Relaxed crystal structures

SnO (Cmcm), relaxed in r2SCAN+rVV10:
{"group": "Cmcm", "cell": {"a": 3.519, "b": 12.136, "c": 4.012}, "sites": [["Sn", "4c", 0, 0.1541, 0.25], ["O", "4c", 0, 0.7609, 0.25]]}

BaSe (Cmcm), relaxed in r2SCAN+rVV10:
{"group": "Cmcm", "cell": {"a": 4.242, "b": 12.407, "c": 5.078}, "sites": [["Ba", "4c", 0, 0.1192, 0.25], ["Se", "4c", 0, 0.379, 0.25]]}

RbH (Cmcm), relaxed in r2SCAN+rVV10:
{"group": "Cmcm", "cell": {"a": 3.726, "b": 11.026, "c": 4.656}, "sites": [["Rb", "4c", 0, 0.1186, 0.25], ["H", "4c", 0, 0.3827, 0.25]]}

RbH (Cmcm), relaxed in r2SCAN:
{"group": "Cmcm", "cell": {"a": 3.783, "b": 11.232, "c": 4.663}, "sites": [["Rb", "4c", 0, 0.1193, 0.25], ["H", "4c", 0, 0.3812, 0.25]]}

InCl (Cmcm), relaxed in r2SCAN+rVV10:
{"group": "Cmcm", "cell": {"a": 3.721, "b": 11.886, "c": 5.757}, "sites": [["In", "4c", 0, 0.1206, 0.25], ["Cl", "4c", 0, 0.7985, 0.25]]}
